Relaxed structures from a DFT study of interstitial La at the Lomer edge dislocation in Si (Fd-3m)

They can include metastable forms and reference structures, such as a clean host or a free molecule. Learned potentials proposed many of the starting structures, and made any amorphous part.

The defect in the dipole's cell (LaSi560, net moment 1 μB), relaxed in r2SCAN:
561
Lattice="19.118 -19.3038 -1.9265 19.1181 19.3038 1.9234 0 0 15.3992" pbc="T T T"
Si 19.211 -17.246 0
Si 21.225 -15.863 -0.001
Si 17.401 -15.84 0.001
Si 15.892 -11.689 0.001
Si 19.634 -11.735 -0.001
Si 23.474 -11.725 -0.002
Si 12.129 -11.564 0.002
Si 25.453 -10.36 -0.003
Si 10.198 -10.297 0.001
Si 14.051 -10.299 0
Si 17.781 -10.325 0
Si 21.555 -10.339 -0.002
Si 8.28 -6.476 0
Si 12.117 -6.477 -0.001
Si 15.824 -6.314 -0.001
Si 19.525 -6.194 -0.001
Si 23.397 -6.152 -0.006
Si 31.338 -6.095 0.025
Si 27.349 -6.035 -0.009
Si 10.198 -5.241 -0.001
Si 6.5 -5.025 0
Si 13.897 -5.026 -0.001
Si 17.571 -4.815 -0.002
Si 21.383 -4.798 -0.005
Si 33.377 -4.751 0.003
Si 25.283 -4.712 -0.019
Si 9.004 -1.246 0
Si 11.383 -1.247 0
Si 5.424 -0.763 0.001
Si 14.961 -0.764 0
Si 1.561 -0.707 0.003
Si 18.82 -0.702 0.001
Si 22.678 -0.654 0.002
Si 35.933 -0.667 0.002
Si 32.001 -0.556 0.004
Si 26.537 -0.475 0.012
Si 29.38 -4.677 0.076
Si 18.862 -18.592 1.924
Si 17.588 -14.483 1.924
Si 21.402 -14.491 1.923
Si 19.538 -13.103 1.923
Si 23.401 -13.129 1.922
Si 15.821 -13.007 1.924
Si 10.199 -9.015 1.925
Si 14.051 -9.014 1.924
Si 17.782 -8.988 1.924
Si 21.554 -8.947 1.922
Si 25.45 -8.926 1.923
Si 29.319 -8.924 1.924
Si 12.129 -7.751 1.924
Si 8.268 -7.75 1.925
Si 15.893 -7.626 1.924
Si 19.624 -7.562 1.923
Si 23.47 -7.556 1.92
Si 27.378 -7.476 1.923
Si 10.195 -3.995 1.924
Si 6.589 -3.725 1.925
Si 13.803 -3.725 1.924
Si 17.381 -3.459 1.923
Si 21.203 -3.431 1.923
Si 25.149 -3.334 1.919
Si 33.484 -3.348 1.924
Si 29.319 -3.106 1.917
Si 8.508 -2.479 1.925
Si 11.883 -2.48 1.925
Si 4.996 -2.097 1.925
Si 15.394 -2.097 1.923
Si 19.185 -2.048 1.923
Si 23.039 -2.011 1.921
Si 35.587 -2.022 1.924
Si 27.028 -1.873 1.901
Si 31.585 -1.905 1.924
Si 7.944 1.898 1.925
Si 12.44 1.896 1.925
Si 3.948 2.025 1.926
Si 16.435 2.025 1.926
Si 20.288 2.061 1.926
Si 24.05 2.137 1.947
Si 34.535 2.1 1.926
Si 30.993 2.449 1.914
Si 27.611 2.475 1.921
Si 10.191 3.114 1.925
Si 6.05 3.348 1.925
Si 14.333 3.344 1.926
Si 18.277 3.438 1.925
Si 22.077 3.493 1.937
Si 25.686 3.722 1.925
Si 32.916 3.701 1.919
Si 29.311 3.977 1.92
Si 8.26 7.489 1.925
Si 12.133 7.482 1.927
Si 16.047 7.558 1.932
Si 19.868 7.581 1.93
Si 23.612 7.63 1.929
Si 27.385 7.743 1.927
Si 10.199 8.929 1.926
Si 14.075 8.912 1.937
Si 17.952 8.964 1.93
Si 21.723 8.988 1.927
Si 25.462 9.007 1.926
Si 23.693 12.99 1.924
Si 16.141 13.127 1.929
Si 19.997 13.107 1.926
Si 18.138 14.495 1.926
Si 21.946 14.488 1.924
Si 19.211 -17.246 3.847
Si 21.226 -15.862 3.847
Si 17.401 -15.84 3.846
Si 15.892 -11.69 3.847
Si 19.634 -11.735 3.847
Si 23.472 -11.727 3.847
Si 12.128 -11.564 3.846
Si 25.45 -10.361 3.848
Si 10.198 -10.297 3.848
Si 14.051 -10.3 3.848
Si 17.781 -10.325 3.848
Si 21.555 -10.338 3.848
Si 8.278 -6.475 3.85
Si 12.116 -6.476 3.849
Si 15.825 -6.313 3.849
Si 19.526 -6.194 3.848
Si 23.394 -6.158 3.848
Si 27.35 -6.024 3.848
Si 31.288 -6.04 3.848
Si 10.197 -5.24 3.849
Si 6.497 -5.025 3.85
Si 13.898 -5.026 3.849
Si 17.574 -4.815 3.848
Si 21.388 -4.802 3.848
Si 25.284 -4.728 3.848
Si 33.351 -4.745 3.848
Si 29.318 -4.563 3.848
Si 9.005 -1.246 3.849
Si 11.385 -1.247 3.849
Si 5.42 -0.764 3.85
Si 14.968 -0.765 3.848
Si 1.553 -0.708 3.85
Si 18.835 -0.706 3.849
Si 22.705 -0.662 3.848
Si 35.917 -0.667 3.847
Si 31.969 -0.55 3.848
Si 26.643 -0.541 3.848
Si 7.552 0.547 3.849
Si 12.835 0.546 3.849
Si 3.614 0.671 3.85
Si 16.772 0.671 3.849
Si 20.644 0.716 3.848
Si 24.503 0.782 3.849
Si 34.106 0.762 3.847
Si 28.108 1.241 3.847
Si 30.494 1.228 3.848
Si 10.192 4.575 3.85
Si 6.174 4.746 3.849
Si 14.212 4.741 3.85
Si 18.107 4.804 3.85
Si 21.897 4.849 3.849
Si 25.604 5.024 3.848
Si 33.011 5.004 3.847
Si 29.316 5.221 3.848
Si 8.233 6.041 3.849
Si 19.954 6.216 3.85
Si 23.675 6.312 3.848
Si 27.396 6.462 3.848
Si 31.234 6.46 3.847
Si 21.73 10.324 3.85
Si 25.464 10.293 3.849
Si 23.621 11.68 3.849
Si 22.131 15.844 3.849
Si 20.323 17.252 3.849
Si 12.153 6.036 3.85
Si 16.113 6.155 3.851
Si 14.083 10.344 3.863
Si 17.962 10.353 3.852
Si 16.049 11.731 3.854
Si 19.888 11.743 3.851
Si 12.167 11.787 3.87
Si 18.309 15.867 3.85
Si 18.87 -18.59 5.77
Si 17.588 -14.482 5.769
Si 21.402 -14.491 5.772
Si 19.539 -13.102 5.771
Si 23.401 -13.129 5.773
Si 15.825 -13.002 5.773
Si 10.198 -9.018 5.773
Si 14.05 -9.016 5.773
Si 17.781 -8.988 5.773
Si 21.553 -8.948 5.774
Si 25.45 -8.926 5.772
Si 29.319 -8.924 5.772
Si 8.268 -7.751 5.774
Si 12.128 -7.752 5.773
Si 15.892 -7.627 5.773
Si 19.623 -7.562 5.773
Si 23.47 -7.557 5.776
Si 27.378 -7.476 5.773
Si 10.195 -3.995 5.774
Si 6.589 -3.724 5.774
Si 13.803 -3.725 5.774
Si 17.381 -3.459 5.773
Si 21.203 -3.431 5.774
Si 25.149 -3.334 5.777
Si 33.484 -3.347 5.772
Si 29.319 -3.106 5.78
Si 8.508 -2.479 5.773
Si 11.883 -2.48 5.774
Si 4.996 -2.097 5.775
Si 15.394 -2.097 5.774
Si 19.185 -2.048 5.774
Si 23.039 -2.011 5.775
Si 35.587 -2.022 5.771
Si 27.028 -1.874 5.795
Si 31.585 -1.905 5.772
Si 7.943 1.898 5.774
Si 12.44 1.896 5.773
Si 3.948 2.025 5.774
Si 16.435 2.025 5.772
Si 20.289 2.059 5.771
Si 24.051 2.136 5.751
Si 34.535 2.1 5.768
Si 30.993 2.449 5.782
Si 27.611 2.475 5.773
Si 10.191 3.113 5.774
Si 6.05 3.348 5.774
Si 14.333 3.343 5.773
Si 18.279 3.435 5.772
Si 22.078 3.493 5.761
Si 25.686 3.721 5.771
Si 32.916 3.701 5.776
Si 29.311 3.977 5.775
Si 8.259 7.489 5.774
Si 12.131 7.482 5.774
Si 16.049 7.554 5.773
Si 19.868 7.581 5.769
Si 23.612 7.63 5.768
Si 27.385 7.742 5.769
Si 10.196 8.93 5.774
Si 14.077 8.907 5.774
Si 17.951 8.963 5.772
Si 21.723 8.988 5.771
Si 25.462 9.007 5.771
Si 23.689 12.992 5.773
Si 16.124 13.135 5.775
Si 19.987 13.11 5.774
Si 18.125 14.497 5.774
Si 21.939 14.487 5.774
Si 29.38 -4.677 7.621
Si 19.212 -17.246 7.696
Si 21.226 -15.862 7.697
Si 17.405 -15.835 7.694
Si 15.893 -11.688 7.698
Si 19.632 -11.737 7.698
Si 23.473 -11.726 7.698
Si 12.127 -11.563 7.698
Si 25.453 -10.36 7.699
Si 10.196 -10.298 7.698
Si 14.05 -10.299 7.698
Si 17.782 -10.324 7.698
Si 21.554 -10.34 7.698
Si 8.28 -6.478 7.698
Si 12.116 -6.477 7.698
Si 15.824 -6.314 7.698
Si 19.525 -6.194 7.697
Si 23.397 -6.152 7.702
Si 31.338 -6.095 7.671
Si 27.349 -6.035 7.705
Si 10.198 -5.241 7.698
Si 6.5 -5.026 7.698
Si 13.897 -5.027 7.698
Si 17.571 -4.815 7.699
Si 21.383 -4.799 7.702
Si 33.377 -4.752 7.692
Si 25.283 -4.712 7.715
Si 9.004 -1.246 7.698
Si 11.383 -1.247 7.699
Si 5.423 -0.764 7.699
Si 14.961 -0.764 7.697
Si 1.561 -0.707 7.697
Si 18.821 -0.702 7.696
Si 22.679 -0.654 7.695
Si 35.933 -0.667 7.692
Si 32.001 -0.556 7.692
Si 26.537 -0.475 7.684
Si 7.553 0.547 7.698
Si 12.831 0.547 7.698
Si 3.618 0.672 7.699
Si 16.763 0.674 7.697
Si 20.627 0.72 7.698
Si 24.448 0.822 7.665
Si 34.121 0.764 7.689
Si 28.092 1.229 7.695
Si 30.483 1.196 7.701
Si 10.191 4.575 7.698
Si 6.173 4.746 7.699
Si 14.211 4.74 7.697
Si 18.104 4.805 7.695
Si 21.89 4.855 7.678
Si 25.594 5.037 7.685
Si 33.013 5.013 7.694
Si 29.312 5.236 7.692
Si 8.233 6.041 7.698
Si 12.152 6.035 7.698
Si 16.111 6.156 7.696
Si 19.95 6.219 7.688
Si 23.667 6.321 7.691
Si 27.39 6.47 7.695
Si 31.234 6.467 7.695
Si 14.084 10.343 7.686
Si 17.965 10.348 7.697
Si 21.731 10.32 7.696
Si 25.464 10.29 7.696
Si 16.052 11.728 7.695
Si 19.89 11.741 7.696
Si 23.622 11.678 7.696
Si 12.167 11.786 7.679
Si 22.131 15.844 7.698
Si 18.309 15.867 7.698
Si 20.323 17.252 7.698
Si 29.625 -3.364 9.544
Si 18.876 -18.587 9.623
Si 17.585 -14.484 9.623
Si 21.401 -14.492 9.623
Si 19.536 -13.104 9.623
Si 23.4 -13.129 9.622
Si 15.823 -13.001 9.623
Si 10.198 -9.018 9.623
Si 14.051 -9.015 9.623
Si 17.782 -8.987 9.623
Si 21.554 -8.948 9.623
Si 25.455 -8.924 9.624
Si 29.328 -8.929 9.622
Si 8.268 -7.752 9.623
Si 12.128 -7.752 9.623
Si 15.893 -7.626 9.623
Si 19.624 -7.562 9.623
Si 23.472 -7.558 9.625
Si 27.388 -7.477 9.629
Si 10.194 -3.997 9.624
Si 6.595 -3.727 9.624
Si 13.794 -3.727 9.623
Si 17.357 -3.459 9.623
Si 21.148 -3.428 9.624
Si 33.614 -3.372 9.628
Si 25.035 -3.307 9.636
Si 8.51 -2.479 9.623
Si 11.878 -2.48 9.624
Si 5.008 -2.097 9.624
Si 15.378 -2.096 9.623
Si 19.15 -2.043 9.624
Si 22.967 -2.009 9.624
Si 31.749 -1.963 9.596
Si 35.658 -2.027 9.618
Si 7.943 1.898 9.623
Si 12.436 1.897 9.623
Si 3.948 2.026 9.623
Si 16.427 2.027 9.621
Si 20.275 2.068 9.619
Si 34.537 2.109 9.606
Si 24.006 2.179 9.573
Si 27.585 2.509 9.584
Si 30.988 2.467 9.598
Si 10.19 3.115 9.623
Si 6.05 3.348 9.623
Si 14.329 3.345 9.623
Si 18.268 3.442 9.623
Si 22.047 3.521 9.602
Si 25.658 3.748 9.613
Si 32.917 3.713 9.621
Si 29.302 3.993 9.62
Si 8.26 7.489 9.623
Si 12.133 7.481 9.622
Si 16.047 7.556 9.617
Si 19.873 7.572 9.62
Si 23.611 7.627 9.619
Si 27.382 7.743 9.621
Si 10.199 8.928 9.623
Si 14.076 8.911 9.612
Si 17.956 8.958 9.62
Si 21.724 8.987 9.621
Si 25.459 9.007 9.621
Si 23.693 12.989 9.621
Si 16.142 13.126 9.619
Si 19.997 13.105 9.621
Si 18.139 14.494 9.622
Si 21.946 14.487 9.623
Si 26.731 -1.71 9.653
Si 21.226 -15.862 11.548
Si 15.893 -11.687 11.549
Si 19.633 -11.737 11.548
Si 23.473 -11.727 11.547
Si 12.127 -11.562 11.549
Si 25.453 -10.362 11.547
Si 10.196 -10.297 11.549
Si 14.051 -10.299 11.548
Si 17.782 -10.323 11.548
Si 21.555 -10.34 11.547
Si 8.282 -6.479 11.549
Si 12.117 -6.478 11.548
Si 15.823 -6.314 11.548
Si 19.524 -6.194 11.548
Si 23.402 -6.153 11.547
Si 31.401 -6.144 11.548
Si 27.385 -6.02 11.548
Si 10.199 -5.242 11.549
Si 6.504 -5.027 11.549
Si 13.896 -5.027 11.548
Si 17.569 -4.814 11.548
Si 21.38 -4.796 11.548
Si 29.499 -4.751 11.548
Si 33.415 -4.769 11.547
Si 25.286 -4.711 11.548
La 29.103 -1.494 11.549
Si 9.003 -1.247 11.548
Si 11.381 -1.247 11.549
Si 5.426 -0.763 11.549
Si 14.953 -0.763 11.548
Si 1.566 -0.707 11.549
Si 18.801 -0.698 11.548
Si 35.946 -0.672 11.547
Si 22.638 -0.649 11.549
Si 32.053 -0.552 11.547
Si 26.274 -0.35 11.548
Si 7.554 0.548 11.549
Si 12.826 0.549 11.549
Si 3.621 0.673 11.549
Si 16.752 0.678 11.549
Si 20.602 0.729 11.549
Si 34.159 0.798 11.547
Si 24.304 0.946 11.549
Si 27.99 1.333 11.547
Si 30.504 1.281 11.547
Si 10.192 4.576 11.549
Si 6.173 4.746 11.549
Si 14.211 4.741 11.548
Si 18.1 4.81 11.548
Si 21.897 4.846 11.548
Si 25.592 5.035 11.547
Si 33.011 5.014 11.547
Si 29.309 5.235 11.547
Si 8.234 6.042 11.549
Si 12.154 6.036 11.548
Si 16.106 6.165 11.548
Si 19.954 6.214 11.548
Si 23.666 6.321 11.548
Si 27.387 6.47 11.547
Si 31.231 6.468 11.547
Si 14.095 10.331 11.535
Si 17.972 10.343 11.545
Si 21.734 10.318 11.546
Si 25.464 10.289 11.547
Si 16.061 11.722 11.543
Si 19.894 11.739 11.546
Si 23.623 11.678 11.547
Si 12.185 11.768 11.53
Si 22.152 15.841 11.548
Si 18.362 15.859 11.548
Si 20.353 17.252 11.547
Si 19.212 -17.246 11.551
Si 17.404 -15.835 11.552
Si 26.731 -1.711 13.442
Si 18.869 -18.591 13.476
Si 17.588 -14.482 13.477
Si 21.402 -14.491 13.473
Si 19.539 -13.102 13.474
Si 23.401 -13.129 13.473
Si 15.825 -13.001 13.474
Si 10.199 -9.018 13.475
Si 14.051 -9.016 13.474
Si 17.782 -8.988 13.474
Si 21.554 -8.948 13.472
Si 25.455 -8.924 13.47
Si 29.328 -8.929 13.472
Si 8.269 -7.752 13.475
Si 12.128 -7.752 13.474
Si 15.893 -7.627 13.474
Si 19.624 -7.562 13.473
Si 23.471 -7.558 13.47
Si 27.388 -7.477 13.466
Si 10.194 -3.996 13.474
Si 6.595 -3.726 13.474
Si 13.794 -3.727 13.473
Si 17.357 -3.459 13.473
Si 21.148 -3.428 13.471
Si 33.614 -3.372 13.466
Si 25.034 -3.307 13.459
Si 8.51 -2.479 13.474
Si 11.878 -2.48 13.474
Si 5.008 -2.096 13.475
Si 15.378 -2.096 13.473
Si 19.15 -2.042 13.472
Si 22.967 -2.008 13.473
Si 31.75 -1.963 13.499
Si 35.658 -2.027 13.475
Si 7.943 1.899 13.474
Si 12.436 1.898 13.475
Si 3.948 2.026 13.475
Si 16.427 2.028 13.476
Si 20.273 2.069 13.478
Si 34.537 2.109 13.487
Si 24.005 2.18 13.524
Si 27.585 2.509 13.51
Si 30.988 2.467 13.498
Si 10.19 3.116 13.474
Si 6.05 3.348 13.474
Si 14.329 3.346 13.475
Si 18.266 3.445 13.475
Si 22.047 3.522 13.496
Si 25.658 3.748 13.483
Si 32.917 3.713 13.473
Si 29.302 3.993 13.475
Si 8.261 7.489 13.474
Si 12.135 7.481 13.474
Si 16.045 7.561 13.475
Si 19.872 7.574 13.476
Si 23.61 7.628 13.475
Si 27.382 7.743 13.474
Si 10.203 8.926 13.474
Si 14.072 8.918 13.474
Si 17.955 8.961 13.474
Si 21.723 8.988 13.474
Si 25.459 9.007 13.473
Si 23.699 12.987 13.473
Si 16.169 13.112 13.474
Si 20.009 13.101 13.474
Si 18.157 14.492 13.474
Si 21.954 14.486 13.473
Si 29.628 -3.366 13.552
Si 7.553 0.548 15.4
Si 12.831 0.547 15.399
Si 3.618 0.672 15.401
Si 16.763 0.674 15.4
Si 20.626 0.721 15.399
Si 24.448 0.822 15.432
Si 34.121 0.764 15.405
Si 28.091 1.229 15.398
Si 30.483 1.195 15.394
Si 10.192 4.576 15.4
Si 6.174 4.746 15.399
Si 14.211 4.742 15.401
Si 18.1 4.811 15.402
Si 21.889 4.856 15.419
Si 25.594 5.038 15.41
Si 33.014 5.014 15.4
Si 29.312 5.236 15.403
Si 8.234 6.042 15.399
Si 12.154 6.037 15.401
Si 16.106 6.164 15.402
Si 19.948 6.221 15.408
Si 23.666 6.322 15.404
Si 27.39 6.471 15.401
Si 31.234 6.468 15.399
Si 14.095 10.332 15.413
Si 17.971 10.345 15.402
Si 21.734 10.319 15.4
Si 25.465 10.289 15.399
Si 16.06 11.723 15.405
Si 19.894 11.74 15.401
Si 23.624 11.678 15.399
Si 12.185 11.769 15.418
Si 22.152 15.841 15.398
Si 18.361 15.859 15.399
Si 20.353 17.252 15.399
